Relaxed structures: Fm-3m Al(111) on Pm-3n V3Sb(100)

10 cells of Al(111) on 3 of V3Sb(100), with [1-21] along [010]; the film is strained by +4.5% and +0.5% in the plane and −1.8% along its normal. The learned potential PET-MAD placed the film on the substrate, for up to three pairs of terminations. DFT then relaxed up to 6 Å on each side of the interface, with the rest of the substrate held and the rest of the film rigid, and the same atoms of each slab alone.

The interface (Al60Sb15V45), relaxed in r2SCAN+rVV10:
120
Lattice="4.8986 0 0 0 14.6958 0 0 0 38.4" pbc="T T F"
Sb 2.443 2.44 7.179
Sb 2.443 7.338 7.179
Sb 2.443 12.237 7.179
V 1.181 4.887 7.575
V 3.708 4.89 7.578
V 1.181 9.786 7.575
V 3.708 9.788 7.578
V 1.181 14.684 7.575
V 3.708 14.687 7.578
V 4.894 2.45 8.529
V 4.894 7.348 8.529
V 4.894 12.247 8.529
V 2.447 1.234 9.768
V 2.446 3.661 9.762
V 2.447 6.132 9.768
V 2.446 8.56 9.762
V 2.447 11.031 9.768
V 2.446 13.458 9.762
Sb 4.897 -0.001 9.908
Sb 4.897 4.897 9.908
Sb 4.897 9.796 9.908
V 4.898 2.447 11.035
V 4.898 7.346 11.035
V 4.898 12.244 11.035
V 1.225 0 12.267
V 3.674 0 12.267
Sb 2.449 2.449 12.267
V 1.225 4.899 12.267
V 3.674 4.899 12.267
Sb 2.449 7.348 12.267
V 1.225 9.797 12.267
V 3.674 9.797 12.267
Sb 2.449 12.247 12.267
V 4.897 2.45 13.495
V 0.001 7.346 13.505
V 4.897 12.241 13.497
V 2.449 1.218 14.672
V 2.449 3.676 14.674
Sb 0 4.898 14.74
V 2.45 6.115 14.666
V 2.45 8.575 14.671
Sb 0.001 9.795 14.742
V 2.45 11.013 14.667
V 2.449 13.473 14.676
Sb 0 14.694 14.731
V 0 2.447 15.986
V 0 7.348 15.994
V 4.897 12.25 15.987
Sb 2.453 2.445 17.043
Sb 2.451 7.339 17.027
Sb 2.451 12.224 17.037
V 1.182 4.896 17.24
V 3.701 4.896 17.233
V 1.192 9.786 17.241
V 3.712 9.788 17.241
V 1.19 14.69 17.228
V 3.674 14.688 17.202
V 0.009 2.464 18.445
V 0.004 7.351 18.52
V 0.009 12.245 18.459
Al 2.428 3.681 19.537
Al 2.443 6.127 19.513
Al 2.461 8.572 19.488
Al 2.39 13.466 19.492
Al 4.814 0.025 19.573
Al 2.351 1.226 19.578
Al 4.885 4.916 19.626
Al 0.016 9.796 19.633
Al 2.471 11.017 19.581
Al 4.589 2.445 20.996
Al 4.784 12.435 21.032
Al 4.816 7.39 21.181
Al 3.153 14.527 21.925
Al 2.398 8.874 22.218
Al 0.712 0.333 22.322
Al 2.215 2.947 22.277
Al 4.809 4.731 22.331
Al 2.363 6.045 22.261
Al 4.843 10.145 22.324
Al 2.348 11.853 22.28
Al 4.026 0.123 24.543
Al 1.577 1.592 24.543
Al 4.026 3.062 24.543
Al 1.577 4.531 24.543
Al 4.026 6.001 24.543
Al 1.577 7.47 24.543
Al 4.026 8.94 24.543
Al 1.577 10.409 24.543
Al 4.026 11.879 24.543
Al 1.577 13.349 24.543
Al 0.76 0.123 26.799
Al 3.209 1.592 26.799
Al 0.76 3.062 26.799
Al 3.209 4.531 26.799
Al 0.76 6.001 26.799
Al 3.209 7.47 26.799
Al 0.76 8.94 26.799
Al 3.209 10.409 26.799
Al 0.76 11.879 26.799
Al 3.209 13.349 26.799
Al 2.421 0.119 29.049
Al 4.87 1.588 29.049
Al 2.421 3.058 29.049
Al 4.87 4.527 29.049
Al 2.421 5.997 29.049
Al 4.87 7.467 29.049
Al 2.421 8.936 29.049
Al 4.87 10.406 29.049
Al 2.421 11.875 29.049
Al 4.87 13.345 29.049
Al 4.067 0.114 31.332
Al 1.617 1.583 31.332
Al 4.067 3.053 31.332
Al 1.617 4.522 31.332
Al 4.067 5.992 31.332
Al 1.617 7.462 31.332
Al 4.067 8.931 31.332
Al 1.617 10.401 31.332
Al 4.067 11.87 31.332
Al 1.617 13.34 31.332

The strained slab of Fm-3m Al(111) alone (Al60), relaxed in r2SCAN+rVV10:
60
Lattice="4.8986 0 0 0 14.6958 0 0 0 25.6" pbc="T T F"
Al 0.706 0.148 7.07
Al 3.155 1.618 7.07
Al 0.706 3.087 7.07
Al 3.155 4.557 7.07
Al 0.706 6.027 7.07
Al 3.155 7.496 7.07
Al 0.706 8.966 7.07
Al 3.155 10.435 7.07
Al 0.706 11.905 7.07
Al 3.155 13.375 7.07
Al 2.343 0.148 9.362
Al 4.793 1.618 9.362
Al 2.343 3.088 9.362
Al 4.793 4.557 9.362
Al 2.343 6.027 9.362
Al 4.793 7.496 9.362
Al 2.343 8.966 9.362
Al 4.793 10.435 9.362
Al 2.343 11.905 9.362
Al 4.793 13.375 9.362
Al 3.982 0.148 11.672
Al 1.533 1.618 11.672
Al 3.982 3.087 11.672
Al 1.533 4.557 11.672
Al 3.982 6.027 11.672
Al 1.533 7.496 11.672
Al 3.982 8.966 11.672
Al 1.533 10.435 11.672
Al 3.982 11.905 11.672
Al 1.533 13.374 11.672
Al 0.717 0.148 13.928
Al 3.166 1.618 13.928
Al 0.717 3.087 13.928
Al 3.166 4.557 13.928
Al 0.717 6.027 13.928
Al 3.166 7.496 13.928
Al 0.717 8.966 13.928
Al 3.166 10.435 13.928
Al 0.717 11.905 13.928
Al 3.166 13.374 13.928
Al 2.378 0.144 16.178
Al 4.827 1.614 16.178
Al 2.378 3.084 16.178
Al 4.827 4.553 16.178
Al 2.378 6.023 16.178
Al 4.827 7.492 16.178
Al 2.378 8.962 16.178
Al 4.827 10.431 16.178
Al 2.378 11.901 16.178
Al 4.827 13.37 16.178
Al 4.023 0.139 18.461
Al 1.574 1.609 18.461
Al 4.023 3.079 18.461
Al 1.574 4.548 18.461
Al 4.023 6.018 18.461
Al 1.574 7.487 18.461
Al 4.023 8.957 18.461
Al 1.574 10.426 18.461
Al 4.023 11.896 18.461
Al 1.574 13.366 18.461

The interface (Al60Sb15V45), relaxed in r2SCAN+rVV10:
120
Lattice="4.8986 0 0 0 14.6958 0 0 0 38.4" pbc="T T F"
V 4.87 2.449 7.087
V 4.87 7.348 7.087
V 4.87 12.246 7.087
Sb 4.898 -0.001 8.011
Sb 4.898 4.898 8.011
Sb 4.898 9.797 8.011
V 2.448 1.35 8.175
V 2.447 3.545 8.166
V 2.448 6.249 8.175
V 2.447 8.444 8.166
V 2.448 11.147 8.175
V 2.447 13.342 8.166
V 0.002 2.45 9.287
V 0.002 7.349 9.287
V 0.002 12.247 9.287
V 3.683 0.002 10.549
V 3.683 4.9 10.549
V 3.683 9.799 10.549
V 1.22 0 10.55
Sb 2.452 2.45 10.621
V 1.22 4.899 10.55
Sb 2.452 7.349 10.621
V 1.22 9.797 10.55
Sb 2.452 12.247 10.621
V 0.003 2.45 11.811
V 0.003 7.348 11.811
V 0.003 12.247 11.811
Sb 0 0 13.011
V 2.449 1.225 13.011
V 2.449 3.674 13.011
Sb 0 4.899 13.011
V 2.449 6.123 13.011
V 2.449 8.573 13.011
Sb 0 9.797 13.011
V 2.449 11.022 13.011
V 2.449 13.471 13.011
V 4.889 2.448 14.271
V 4.883 7.349 14.274
V 0.028 12.247 14.28
V 3.691 0.005 15.422
Sb 2.437 2.45 15.448
V 3.622 4.899 15.408
V 1.255 9.803 15.4
V 3.678 9.791 15.417
V 1.268 14.69 15.392
V 1.181 4.898 15.456
Sb 2.43 7.347 15.453
Sb 2.482 12.245 15.468
V 0.037 12.247 16.74
V 4.884 2.456 16.769
V 4.875 7.34 16.772
Sb 4.704 4.896 17.849
Sb 0.067 9.802 17.788
Sb 0.117 14.694 17.786
V 2.58 1.251 17.877
V 2.258 3.644 17.875
V 2.257 6.143 17.878
V 2.535 8.544 17.889
V 2.501 11.04 17.925
V 2.558 13.465 17.912
Al 1.189 1.988 20.022
Al 1.196 7.723 20.038
Al 3.649 3.095 20.062
Al 3.653 6.61 20.079
Al 3.607 12.195 20.11
Al 3.526 0.31 20.232
Al 1.459 4.859 20.192
Al 3.549 9.378 20.249
Al 1.161 13.552 20.212
Al 1.174 10.735 20.255
Al 0.39 3.373 22.35
Al 0.384 0.446 22.373
Al 2.796 1.897 22.425
Al 2.907 4.837 22.418
Al 0.393 6.303 22.355
Al 2.8 7.782 22.438
Al 0.383 9.225 22.412
Al 2.799 10.751 22.469
Al 0.351 12.188 22.462
Al 2.789 13.625 22.457
Al 2.012 0.43 24.712
Al 4.462 1.899 24.712
Al 2.012 3.369 24.712
Al 4.462 4.838 24.712
Al 2.012 6.308 24.712
Al 4.462 7.778 24.712
Al 2.012 9.247 24.712
Al 4.462 10.717 24.712
Al 2.012 12.186 24.712
Al 4.462 13.656 24.712
Al 3.645 0.43 26.967
Al 1.196 1.899 26.967
Al 3.645 3.369 26.967
Al 1.196 4.838 26.967
Al 3.645 6.308 26.967
Al 1.196 7.778 26.967
Al 3.645 9.247 26.967
Al 1.196 10.717 26.967
Al 3.645 12.186 26.967
Al 1.196 13.656 26.967
Al 0.408 0.426 29.217
Al 2.857 1.896 29.217
Al 0.408 3.365 29.217
Al 2.857 4.835 29.217
Al 0.408 6.304 29.217
Al 2.857 7.774 29.217
Al 0.408 9.243 29.217
Al 2.857 10.713 29.217
Al 0.408 12.183 29.217
Al 2.857 13.652 29.217
Al 2.053 0.421 31.501
Al 4.503 1.891 31.501
Al 2.053 3.36 31.501
Al 4.503 4.83 31.501
Al 2.053 6.299 31.501
Al 4.503 7.769 31.501
Al 2.053 9.239 31.501
Al 4.503 10.708 31.501
Al 2.053 12.178 31.501
Al 4.503 13.647 31.501
